Relaxed structures from a DFT study of a regular Si-Si bond near the interface of SiO2 on Si0.75Ge0.25(001) strained to Si

They can include metastable forms and reference structures, such as a clean host or a free molecule. Learned potentials proposed many of the starting structures, and made any amorphous part.

A reaction's end (ClGe20H7O69Si113), relaxed in r2SCAN:
210
Lattice="10.8886 0 0 0 10.8886 0 0.5327 0.1803 30.2467" pbc="T T T"
O 2.832 8.198 0.147
O 8.345 2.712 0.241
Si 4.408 4.118 0.627
Si 1.671 7.105 0.586
Si 3.952 9.32 0.622
Si 1.293 1.278 0.697
Si 7.265 1.567 0.747
Si 9.159 9.102 0.74
Si 9.458 3.781 0.831
Si 7.469 7.378 0.752
Si 2.826 5.42 1.84
Si 5.599 8.206 1.934
Si 2.844 0.044 1.958
Si 5.699 2.775 2.037
Si 8.339 5.527 1.961
Si 0.115 8.207 1.959
Si 8.31 10.854 2.08
Si 0.068 2.612 2.168
Si 4.224 6.779 3.249
Si 4.236 1.408 3.311
Si 1.521 4.074 3.31
Si 1.492 9.558 3.333
Si 7.018 4.152 3.386
Si 9.722 6.809 3.366
Si 6.875 9.554 3.395
Si 9.634 1.28 3.506
Si 2.896 8.18 4.644
Si 2.901 2.767 4.698
Ge 0.164 5.417 4.749
Ge 5.557 5.452 4.732
Si 8.322 8.193 4.699
Ge 5.535 0.029 4.772
Si 8.335 2.761 4.767
Ge 0.149 10.828 4.828
Ge 1.546 1.403 6.138
Si 4.217 4.084 6.145
Ge 1.563 6.839 6.117
Ge 6.971 6.845 6.132
Si 4.187 9.508 6.126
Ge 6.956 1.415 6.163
Si 9.689 4.066 6.167
Si 9.639 9.482 6.178
Si 0.158 2.737 7.546
Si 5.577 2.764 7.537
Si 8.332 5.437 7.509
Si 2.899 5.456 7.529
Si 0.147 8.16 7.518
Si 5.575 8.201 7.516
Si 2.882 10.886 7.515
Si 8.326 10.895 7.53
Si 4.213 1.397 8.865
Si 9.671 1.381 8.902
Si 1.545 4.08 8.885
Si 6.98 4.089 8.886
Si 4.239 6.835 8.899
Si 9.68 6.799 8.87
Si 1.525 9.517 8.862
Si 6.954 9.544 8.877
Si 8.326 8.17 10.211
Ge 5.564 10.921 10.246
Si 2.918 2.764 10.272
Si 8.329 2.754 10.282
Ge 5.605 5.439 10.28
Ge 11.036 5.418 10.261
Si 2.89 8.209 10.264
Ge 11.051 10.871 10.258
Si 9.66 9.49 11.601
Ge 1.573 1.375 11.664
Ge 6.912 1.431 11.692
Si 4.255 4.089 11.71
Si 9.682 4.081 11.691
Ge 1.553 6.8 11.666
Ge 6.999 6.837 11.686
Si 4.222 9.573 11.662
Si 8.273 10.819 12.923
Si 11.081 2.738 13.023
Si 10.982 8.13 12.99
Si 5.593 8.24 13.001
Si 8.358 5.446 13.09
Si 2.951 5.467 13.089
Si 2.949 10.94 13.107
Si 5.555 2.78 13.179
Si 9.559 1.361 14.2
Si 1.548 9.42 14.262
Si 1.606 4.046 14.399
Si 4.275 6.951 14.423
Si 6.956 9.549 14.378
Si 6.989 4.156 14.501
Si 9.71 6.802 14.476
Si 4.262 1.388 14.613
Si 11.072 10.919 15.318
Si 8.37 2.68 15.724
Ge 11.134 5.406 15.78
Si 2.846 8.245 15.81
Si 8.259 8.162 15.755
Ge 5.756 5.741 15.85
Ge 5.606 10.767 15.903
Si 3.04 2.95 15.97
O 1.042 0.991 16.274
H 10.535 10.052 16.555
Si 10.067 3.674 16.978
Si 7.25 1.151 17.096
Si 4.182 4.613 17.096
Si 1.785 6.594 17.13
H 3.352 0.279 17.229
Si 9.187 9.589 17.264
Si 3.781 9.748 17.343
Si 0.774 2.062 17.479
O 2.288 2.666 17.47
Ge 6.904 7.185 17.502
O 3.011 5.632 17.647
O 8.396 10.941 17.635
H 9.607 4.078 18.315
O 6.739 2.002 18.398
O 4.97 3.992 18.374
O 0.957 7.09 18.436
Si 5.336 8.625 18.633
O 9.834 8.884 18.556
O 11.13 1.229 18.758
Si 6.268 3.38 19.106
Cl 2.433 9.621 19.107
O 7.494 4.449 19.155
O 9.526 6.347 19.28
Si 10.567 7.591 19.26
Si 7.935 6.001 19.407
O 5.992 9.872 19.508
O 4.852 7.526 19.774
Si 10.84 1.256 20.353
O 5.802 3.072 20.605
O 9.244 1.195 20.702
O 10.988 8.106 20.73
O 0.6 2.629 20.878
O 4.583 0.782 21.029
O 7.647 6.324 20.98
Si 5.601 10.422 20.99
O 0.586 10.814 21.027
O 3.201 2.976 21.227
Si 4.546 7.676 21.365
Si 4.653 2.337 21.467
O 1.542 4.98 21.614
Si 10.858 9.447 21.639
O 3.016 7.256 21.671
O 6.968 10.951 21.657
Si 1.723 3.36 21.775
O 4.906 9.199 21.8
Si 8.54 0.273 21.854
O 9.266 9.71 21.854
O 5.462 6.683 22.253
Si 6.954 6.106 22.431
Si 2.303 6.083 22.523
O 6.942 4.54 22.865
O 5.143 2.535 23.001
O 0.712 9.198 23.043
O 8.757 0.983 23.284
O 1.457 2.839 23.28
O 3.432 5.245 23.328
O 1.33 6.72 23.638
O 7.671 6.947 23.617
Si 6.158 3.49 23.829
H 1.924 3.24 24.02
Si 0.632 8.065 24.187
O 9.993 7.715 24.49
Si 8.078 1.211 24.725
O 7.163 2.546 24.669
O 5.304 4.365 24.894
Si 3.887 5.127 24.863
Si 8.556 7.201 24.945
O 7.191 10.789 25.131
O 2.717 4.215 25.529
O 4.018 6.583 25.542
O 1.324 8.6 25.529
O 9.292 1.455 25.767
O 8.703 5.797 25.757
O 7.94 8.352 25.915
O 5.426 8.835 25.935
H 2.805 10.59 26.043
Si 6.875 9.554 26.14
O 0.742 2.697 26.396
Si 4.528 7.668 26.633
Si 2.13 9.439 26.649
Si 2.021 3.578 26.839
Si 10.14 2.244 26.883
O 9.347 3.616 27.246
Si 8.961 5.194 27.236
O 3.24 8.412 27.278
O 3.112 2.634 27.565
O 5.29 4.164 27.648
O 6.921 10.193 27.636
O 5.391 6.843 27.742
O 1.627 4.801 27.809
O 1.098 9.98 27.777
O 10.176 6.043 27.927
O 5.367 1.46 27.965
O 10.341 1.197 28.112
O 7.598 5.378 28.078
Si 4.564 2.834 28.242
Si 6.011 5.462 28.324
Si 6.158 0.248 28.707
Si 0.581 5.552 28.779
Si 11.023 10.777 28.799
O 9.921 9.746 29.405
O 1.385 6.756 29.5
O 5.114 10.21 29.532
H 7.72 7.327 29.564
O 7.232 0.952 29.684
O 4.416 3.13 29.832
O 10.931 4.476 29.85
H 2.344 2.398 29.947
O 5.747 5.389 29.93
O 0.955 0.345 30.112

A reaction's end (ClGe20H7O69Si113), relaxed in r2SCAN:
210
Lattice="10.8886 0 0 0 10.8886 0 0.5327 0.1803 30.2467" pbc="T T T"
O 2.827 8.194 0.149
O 8.341 2.706 0.244
Si 4.402 4.112 0.639
Si 1.667 7.101 0.593
Si 3.948 9.316 0.625
Si 1.291 1.275 0.707
Si 9.153 9.098 0.746
Si 7.26 1.563 0.754
Si 9.455 3.776 0.835
Si 7.463 7.374 0.757
Si 2.818 5.414 1.847
Si 5.593 8.201 1.937
Si 2.84 0.039 1.964
Si 5.694 2.769 2.046
Si 8.335 5.522 1.963
Si 0.109 8.202 1.964
Si 8.303 10.849 2.087
Si 0.061 2.607 2.175
Si 4.23 1.403 3.318
Si 1.513 4.07 3.317
Si 4.217 6.774 3.254
Si 1.485 9.553 3.338
Si 7.013 4.148 3.391
Si 9.715 6.804 3.371
Si 6.866 9.55 3.401
Si 9.626 1.275 3.512
Si 2.887 8.172 4.647
Si 2.893 2.76 4.704
Ge 5.549 5.447 4.737
Si 8.313 8.188 4.703
Si 8.328 2.755 4.772
Ge 0.155 5.411 4.756
Ge 0.141 10.821 4.835
Ge 5.526 10.912 4.78
Ge 1.538 1.396 6.144
Ge 1.554 6.835 6.123
Ge 6.963 6.84 6.137
Si 4.175 9.501 6.13
Ge 6.948 1.409 6.168
Si 4.208 4.079 6.15
Si 9.679 4.059 6.172
Si 9.627 9.477 6.183
Si 5.568 2.757 7.541
Si 2.888 5.449 7.534
Si 8.323 5.431 7.513
Si 0.135 8.155 7.524
Si 5.564 8.196 7.52
Si 2.869 10.874 7.52
Si 8.313 10.888 7.538
Si 0.146 2.729 7.551
Si 4.206 1.382 8.864
Si 9.66 1.372 8.908
Si 1.533 4.073 8.889
Si 6.971 4.083 8.89
Si 4.226 6.833 8.901
Si 9.671 6.791 8.874
Si 1.505 9.514 8.874
Si 6.938 9.537 8.888
Si 8.319 8.165 10.212
Si 2.905 2.742 10.263
Si 8.321 2.749 10.284
Ge 5.596 5.44 10.278
Ge 11.024 5.408 10.268
Si 2.872 8.201 10.268
Ge 5.546 10.912 10.264
Ge 11.031 10.866 10.277
Si 9.641 9.475 11.62
Ge 1.557 1.378 11.676
Ge 6.913 1.42 11.696
Si 4.242 4.073 11.683
Si 9.676 4.067 11.7
Ge 1.538 6.794 11.673
Ge 6.997 6.831 11.685
Si 4.185 9.57 11.675
Si 8.279 10.83 12.949
Si 11.065 2.728 13.045
Si 10.969 8.116 13.007
Si 5.573 8.232 12.984
Si 2.935 5.429 13.066
Si 8.355 5.437 13.091
Si 2.884 10.912 13.131
Si 5.556 2.792 13.154
Si 9.635 1.297 14.243
Si 1.449 9.445 14.323
Si 1.581 4.057 14.417
Si 4.28 6.888 14.37
Si 6.949 9.517 14.364
Si 6.992 4.146 14.5
Si 9.677 6.803 14.489
Si 4.212 1.426 14.557
Si 10.91 10.757 15.589
Si 8.403 2.669 15.69
Si 2.836 8.172 15.711
Ge 11.122 5.43 15.819
Ge 5.774 5.743 15.847
Si 8.287 8.206 15.785
Ge 5.682 10.918 15.806
Si 3.033 2.962 15.969
O 1.052 0.885 16.357
Si 10.089 3.644 16.98
Si 4.078 9.653 16.999
Si 7.325 1.175 17.123
Si 4.203 4.614 17.09
Si 9.416 9.754 17.07
Si 1.822 6.605 17.152
Si 0.798 2.02 17.483
O 2.315 2.623 17.471
Ge 6.952 7.188 17.497
H 3.2 10.748 17.466
O 8.387 10.916 17.639
O 3.032 5.624 17.667
H 9.627 4.017 18.328
O 6.779 2.011 18.417
O 5.004 3.995 18.364
O 9.985 8.961 18.388
O 1.097 7.215 18.484
Si 5.381 8.614 18.615
O 11.175 1.257 18.823
Si 6.301 3.395 19.107
O 7.53 4.461 19.173
O 9.583 6.414 19.191
Si 10.603 7.686 19.179
Si 8.002 6.017 19.385
O 5.955 9.905 19.486
O 4.87 7.537 19.763
Cl 2.569 9.602 19.783
H 2.979 10.769 20.159
Si 10.797 1.347 20.391
O 5.799 3.067 20.595
O 9.196 1.294 20.702
O 10.929 8.202 20.678
O 0.562 2.717 20.913
O 4.541 0.778 21.027
O 7.76 6.315 20.978
Si 5.615 10.44 20.982
O 0.505 10.921 21.127
O 3.184 2.966 21.221
Si 4.614 7.675 21.364
Si 4.648 2.352 21.463
O 6.937 0.176 21.634
O 1.581 5.027 21.62
Si 10.785 9.501 21.636
O 3.087 7.272 21.7
Si 8.511 0.346 21.842
Si 1.724 3.407 21.791
O 5.001 9.193 21.818
O 9.19 9.762 21.816
O 5.537 6.66 22.21
Si 7.03 6.091 22.413
Si 2.346 6.114 22.542
O 6.982 4.526 22.858
O 5.146 2.548 22.993
O 0.632 9.208 23.033
O 8.753 1.009 23.288
O 1.472 2.888 23.296
O 3.46 5.255 23.344
O 1.369 6.764 23.64
O 7.727 6.936 23.608
Si 6.174 3.495 23.825
H 1.947 3.279 24.037
Si 0.639 8.091 24.193
O 10.03 7.689 24.561
Si 8.079 1.212 24.736
O 7.156 2.54 24.679
O 5.33 4.374 24.891
Si 3.907 5.127 24.881
Si 8.572 7.189 24.963
O 7.199 10.782 25.129
O 2.736 4.208 25.537
O 1.369 8.674 25.492
O 4.03 6.58 25.561
O 9.295 1.452 25.772
O 8.686 5.783 25.773
O 7.938 8.346 25.913
O 5.426 8.837 25.943
Si 6.878 9.551 26.144
H 2.849 10.628 26.113
O 0.744 2.699 26.396
Si 4.533 7.67 26.65
Si 2.15 9.463 26.665
Si 2.024 3.576 26.845
Si 10.145 2.241 26.891
O 9.346 3.608 27.256
Si 8.955 5.184 27.253
O 3.239 8.41 27.286
O 3.109 2.63 27.574
O 6.923 10.196 27.637
O 5.278 4.168 27.654
O 1.625 4.803 27.807
O 5.399 6.847 27.757
O 1.093 9.972 27.782
O 10.172 6.038 27.933
O 5.367 1.46 27.968
O 10.347 1.193 28.116
O 7.594 5.363 28.097
Si 4.562 2.832 28.251
Si 6.008 5.46 28.339
Si 6.156 0.245 28.712
Si 0.579 5.547 28.785
Si 11.023 10.772 28.807
O 9.917 9.745 29.411
O 1.381 6.751 29.505
O 5.109 10.204 29.53
H 7.713 7.327 29.568
O 7.228 0.948 29.689
O 4.416 3.124 29.84
O 10.929 4.465 29.85
O 5.739 5.386 29.942
H 2.341 2.396 29.958
O 0.958 0.34 30.116

A reaction's end (ClGe20H7O69Si113), relaxed in r2SCAN:
210
Lattice="10.8886 0 0 0 10.8886 0 0.5327 0.1803 30.2467" pbc="T T T"
O 2.826 8.191 0.149
O 8.34 2.704 0.243
Si 4.399 4.111 0.641
Si 1.665 7.099 0.592
Si 3.947 9.314 0.624
Si 1.29 1.271 0.705
Si 9.151 9.096 0.746
Si 7.259 1.562 0.753
Si 9.455 3.773 0.833
Si 7.462 7.372 0.757
Si 2.816 5.412 1.848
Si 5.592 8.199 1.937
Si 2.84 0.036 1.963
Si 5.694 2.767 2.045
Si 8.334 5.519 1.962
Si 0.107 8.201 1.964
Si 8.301 10.847 2.087
Si 0.061 2.604 2.174
Si 4.229 1.401 3.317
Si 1.511 4.067 3.318
Si 4.215 6.772 3.254
Si 1.484 9.552 3.338
Si 7.012 4.146 3.39
Si 9.714 6.802 3.37
Si 6.865 9.548 3.4
Si 9.625 1.273 3.512
Si 2.886 8.171 4.647
Si 2.892 2.758 4.704
Ge 5.549 5.445 4.736
Si 8.312 8.186 4.702
Si 8.327 2.754 4.772
Ge 0.153 5.41 4.756
Ge 0.14 10.82 4.834
Ge 5.525 10.91 4.779
Ge 1.537 1.394 6.144
Si 4.207 4.077 6.149
Ge 1.552 6.833 6.122
Ge 6.962 6.838 6.137
Si 4.174 9.499 6.13
Ge 6.947 1.408 6.167
Si 9.678 4.057 6.172
Si 9.626 9.475 6.182
Si 0.146 2.727 7.55
Si 5.567 2.756 7.54
Si 2.887 5.447 7.533
Si 8.322 5.429 7.512
Si 0.134 8.153 7.523
Si 5.564 8.195 7.519
Si 2.868 10.873 7.52
Si 8.312 10.886 7.537
Si 4.205 1.381 8.863
Si 9.659 1.37 8.907
Si 1.532 4.072 8.888
Si 6.969 4.082 8.889
Si 4.225 6.831 8.9
Si 9.671 6.79 8.873
Si 1.504 9.513 8.873
Si 6.937 9.536 8.887
Si 8.319 8.164 10.211
Si 2.904 2.741 10.262
Si 8.321 2.748 10.283
Ge 5.595 5.439 10.277
Ge 11.023 5.408 10.267
Si 2.871 8.2 10.267
Ge 5.546 10.912 10.263
Ge 11.03 10.865 10.276
Si 9.641 9.474 11.62
Ge 1.557 1.377 11.675
Ge 6.913 1.419 11.696
Si 4.242 4.072 11.682
Si 9.675 4.066 11.698
Ge 1.537 6.793 11.672
Ge 6.996 6.83 11.684
Si 4.184 9.569 11.674
Si 8.279 10.829 12.949
Si 11.064 2.728 13.044
Si 10.969 8.115 13.006
Si 5.572 8.231 12.982
Si 2.935 5.429 13.065
Si 8.355 5.436 13.089
Si 2.884 10.911 13.13
Si 5.556 2.791 13.153
Si 9.635 1.297 14.242
Si 1.449 9.444 14.323
Si 1.581 4.057 14.415
Si 4.279 6.888 14.369
Si 6.947 9.516 14.363
Si 6.992 4.146 14.499
Si 9.677 6.802 14.487
Si 4.212 1.425 14.555
Si 10.91 10.757 15.587
Si 8.403 2.669 15.689
Si 2.837 8.173 15.712
Ge 11.122 5.43 15.818
Ge 5.774 5.744 15.845
Si 8.286 8.205 15.782
Ge 5.681 10.917 15.806
Si 3.034 2.963 15.967
O 1.052 0.882 16.359
Si 10.09 3.644 16.978
Si 4.078 9.653 17.003
Si 7.325 1.174 17.121
Si 4.204 4.614 17.088
Si 9.415 9.753 17.065
Si 1.822 6.604 17.152
Si 0.798 2.02 17.482
O 2.316 2.623 17.468
Ge 6.952 7.189 17.496
H 3.201 10.748 17.472
O 8.387 10.915 17.637
O 3.033 5.624 17.666
H 9.629 4.016 18.327
O 6.78 2.009 18.417
O 5.005 3.992 18.36
O 9.986 8.959 18.382
O 1.099 7.214 18.484
Si 5.384 8.615 18.619
O 11.178 1.261 18.824
Si 6.302 3.395 19.103
O 7.531 4.46 19.166
O 9.584 6.411 19.186
Si 10.602 7.684 19.175
Si 8.003 6.016 19.38
O 5.954 9.912 19.486
O 4.883 7.54 19.772
Cl 2.568 9.6 19.789
H 2.977 10.766 20.168
Si 10.797 1.353 20.392
O 5.801 3.071 20.593
O 9.195 1.307 20.701
O 10.924 8.202 20.675
O 0.566 2.721 20.914
O 4.535 0.786 21.024
O 7.76 6.312 20.973
Si 5.612 10.45 20.979
O 0.498 10.922 21.127
O 3.186 2.978 21.221
Si 4.625 7.683 21.373
Si 4.649 2.359 21.461
O 6.931 0.196 21.629
O 1.583 5.035 21.622
Si 10.773 9.503 21.63
O 3.098 7.275 21.704
Si 8.508 0.354 21.836
Si 1.726 3.414 21.791
O 5.004 9.204 21.82
O 9.176 9.766 21.796
O 5.552 6.677 22.227
Si 7.043 6.096 22.415
Si 2.352 6.119 22.544
O 6.986 4.532 22.862
O 5.147 2.554 22.991
O 0.606 9.209 23.032
O 8.756 1.003 23.287
O 1.473 2.893 23.295
O 3.463 5.257 23.346
O 1.374 6.775 23.639
O 7.763 6.937 23.598
Si 6.177 3.497 23.825
H 1.952 3.28 24.036
Si 0.647 8.1 24.198
O 10.052 7.685 24.609
Si 8.08 1.21 24.734
O 7.158 2.539 24.675
O 5.332 4.373 24.894
Si 3.909 5.125 24.884
Si 8.582 7.187 24.971
O 7.196 10.782 25.127
O 2.738 4.204 25.536
O 1.402 8.703 25.473
O 4.028 6.577 25.567
O 9.294 1.449 25.772
O 8.675 5.779 25.779
O 7.933 8.345 25.909
O 5.423 8.836 25.942
Si 6.875 9.551 26.142
H 2.871 10.645 26.149
O 0.743 2.697 26.395
Si 4.534 7.668 26.653
Si 2.163 9.472 26.672
Si 2.023 3.574 26.843
Si 10.144 2.237 26.89
O 9.346 3.604 27.257
Si 8.952 5.179 27.257
O 3.241 8.407 27.292
O 3.106 2.629 27.576
O 6.92 10.196 27.635
O 5.275 4.168 27.656
O 1.622 4.803 27.803
O 5.404 6.847 27.757
O 1.089 9.964 27.781
O 10.169 6.035 27.935
O 5.365 1.459 27.969
O 10.348 1.189 28.115
O 7.593 5.355 28.106
Si 4.559 2.831 28.252
Si 6.006 5.457 28.342
Si 6.154 0.244 28.711
Si 0.578 5.544 28.785
Si 11.021 10.767 28.806
O 9.914 9.742 29.411
O 1.38 6.748 29.505
O 5.108 10.202 29.529
H 7.712 7.326 29.568
O 7.227 0.945 29.689
O 4.413 3.123 29.841
O 10.93 4.461 29.849
O 5.734 5.386 29.944
H 2.338 2.392 29.955
O 0.958 0.334 30.116

A reaction's end (ClGe20H7O69Si113), relaxed in r2SCAN:
210
Lattice="10.8886 0 0 0 10.8886 0 0.5327 0.1803 30.2467" pbc="T T T"
O 2.84 8.231 0.138
O 8.349 2.743 0.24
Si 4.435 4.135 0.624
Si 1.682 7.136 0.582
Si 3.961 9.352 0.616
Si 1.305 1.315 0.691
Si 7.481 7.406 0.75
Si 9.174 9.125 0.742
Si 7.277 1.592 0.75
Si 9.459 3.813 0.838
Si 2.842 5.445 1.822
Si 5.609 8.239 1.925
Si 2.854 0.077 1.95
Si 5.715 2.798 2.043
Si 8.345 5.558 1.964
Si 0.129 8.234 1.96
Si 8.325 10.88 2.078
Si 0.077 2.645 2.162
Si 4.232 6.81 3.234
Si 4.244 1.437 3.309
Si 1.532 4.108 3.299
Si 1.504 9.593 3.326
Si 7.027 4.183 3.386
Si 9.732 6.84 3.365
Si 6.884 9.585 3.389
Si 9.643 1.315 3.497
Si 2.907 8.21 4.631
Si 2.909 2.8 4.689
Ge 0.177 5.449 4.743
Ge 5.563 5.487 4.72
Si 8.332 8.227 4.694
Ge 5.545 0.059 4.769
Si 8.347 2.793 4.761
Ge 0.161 10.868 4.812
Ge 1.551 1.438 6.126
Si 4.224 4.12 6.131
Ge 1.573 6.876 6.108
Ge 6.976 6.877 6.12
Si 4.192 9.537 6.118
Ge 6.969 1.447 6.155
Si 9.698 4.099 6.158
Si 9.652 9.529 6.159
Si 0.165 2.772 7.535
Si 5.587 2.803 7.519
Si 2.91 5.491 7.517
Si 8.339 5.473 7.495
Si 0.159 8.215 7.497
Si 5.583 8.232 7.507
Si 2.881 10.917 7.499
Si 8.34 10.929 7.522
Si 4.219 1.428 8.83
Si 9.681 6.865 8.829
Si 9.681 1.418 8.895
Si 1.551 4.121 8.867
Si 6.986 4.124 8.874
Si 4.248 6.868 8.893
Si 1.532 9.556 8.867
Si 6.966 9.572 8.863
Ge 5.567 0.063 10.208
Si 2.929 2.79 10.236
Ge 11.047 5.505 10.201
Si 8.329 8.199 10.208
Si 8.335 2.793 10.269
Ge 5.617 5.476 10.275
Si 2.909 8.245 10.264
Ge 11.047 10.906 10.263
Ge 1.597 1.412 11.642
Si 9.688 4.189 11.61
Si 9.647 9.522 11.607
Ge 6.902 1.447 11.66
Si 4.256 4.112 11.679
Ge 1.554 6.846 11.655
Ge 7.008 6.864 11.701
Si 4.265 9.602 11.654
Si 11.103 2.874 12.888
Si 8.252 10.86 12.926
Si 10.998 8.185 12.99
Si 5.619 8.273 13.035
Si 5.568 2.812 13.144
Si 2.963 5.494 13.052
Si 8.371 5.469 13.102
Si 2.97 10.945 13.082
Si 9.599 1.514 13.988
Si 1.608 4.087 14.35
Si 1.542 9.503 14.267
Si 4.277 6.943 14.413
Si 6.994 4.141 14.508
Si 9.714 6.857 14.47
Si 7.008 9.534 14.457
Si 4.263 1.424 14.573
Si 10.936 0.113 15.157
Si 8.408 2.626 15.672
Ge 11.139 5.443 15.731
H 9.824 10.192 15.739
Si 2.789 8.191 15.787
Si 3.014 2.96 15.913
Ge 5.76 5.728 15.853
Si 8.354 8.174 15.894
Ge 5.682 10.893 15.909
O 0.777 1.097 16.214
Si 10.02 3.748 16.911
Si 4.181 4.581 17.076
Si 4.075 9.595 17.12
Si 7.423 1.071 17.186
Si 1.754 6.547 17.189
Si 0.702 2.147 17.439
O 2.266 2.61 17.386
Si 9.383 9.456 17.532
Ge 7.004 7.052 17.55
O 3.005 5.588 17.668
Cl 0.572 9.698 17.709
H 3.239 10.593 17.846
O 8.509 10.833 17.766
H 9.457 4.186 18.186
O 5.002 3.884 18.3
O 6.83 1.924 18.446
O 0.89 6.966 18.512
Si 5.407 8.48 18.657
O 11.147 1.455 18.825
O 9.359 8.464 18.854
Si 6.253 3.281 19.121
O 7.47 4.332 19.286
Si 10.479 7.375 19.399
Si 7.971 5.861 19.491
O 9.597 6.019 19.533
O 5.967 9.773 19.528
O 4.755 7.458 19.778
Si 10.832 1.225 20.384
O 5.703 2.973 20.587
O 9.234 1.1 20.699
O 11.042 8.003 20.781
O 0.608 10.7 20.865
O 7.578 6.331 21.002
Si 5.599 10.325 21.016
O 4.568 0.676 21.067
O 0.529 2.51 21.135
O 3.139 2.85 21.308
Si 4.499 7.59 21.381
Si 4.608 2.236 21.503
Si 10.895 9.388 21.615
O 1.505 4.892 21.694
O 2.962 7.189 21.673
O 6.974 10.832 21.677
O 4.873 9.11 21.812
Si 8.545 0.192 21.865
Si 1.697 3.278 21.922
O 9.314 9.654 21.882
O 5.404 6.601 22.275
Si 6.912 6.067 22.453
Si 2.258 6.032 22.56
O 6.928 4.491 22.851
O 5.149 2.462 23.016
O 0.773 9.201 23.023
O 8.753 0.939 23.277
O 3.407 5.218 23.36
O 1.513 2.816 23.454
O 7.606 6.918 23.643
O 1.298 6.703 23.665
Si 6.155 3.444 23.827
H 1.982 3.274 24.159
Si 0.611 8.073 24.172
O 9.947 7.76 24.395
Si 8.103 1.197 24.726
O 7.18 2.525 24.668
O 5.305 4.329 24.886
Si 3.905 5.122 24.882
Si 8.549 7.203 24.926
O 7.222 10.78 25.152
O 4.072 6.588 25.528
O 1.257 8.589 25.544
O 2.736 4.24 25.583
O 9.331 1.469 25.744
O 8.758 5.804 25.731
O 7.945 8.335 25.926
O 5.436 8.856 25.957
H 2.784 10.564 25.983
Si 6.896 9.55 26.161
O 0.761 2.719 26.438
Si 4.536 7.678 26.634
Si 2.109 9.434 26.629
Si 10.151 2.257 26.884
Si 2.044 3.588 26.885
O 9.344 3.625 27.238
Si 8.984 5.209 27.219
O 3.223 8.405 27.246
O 3.141 2.633 27.583
O 5.31 4.182 27.644
O 6.953 10.193 27.655
O 5.385 6.861 27.757
O 1.111 10.007 27.769
O 5.41 1.478 27.948
O 1.667 4.808 27.863
O 10.206 6.051 27.905
O 7.614 5.42 28.043
O 10.329 1.205 28.11
Si 4.599 2.844 28.242
Si 6.031 5.482 28.319
Si 6.183 0.263 28.708
Si 0.596 5.579 28.789
Si 11.035 10.797 28.795
O 9.943 9.761 29.407
O 1.383 6.798 29.5
O 5.118 10.239 29.521
H 7.741 7.35 29.56
O 7.247 0.969 29.691
O 4.458 3.136 29.833
O 10.926 4.516 29.858
O 5.787 5.397 29.926
H 2.361 2.442 29.951
O 0.975 0.382 30.097
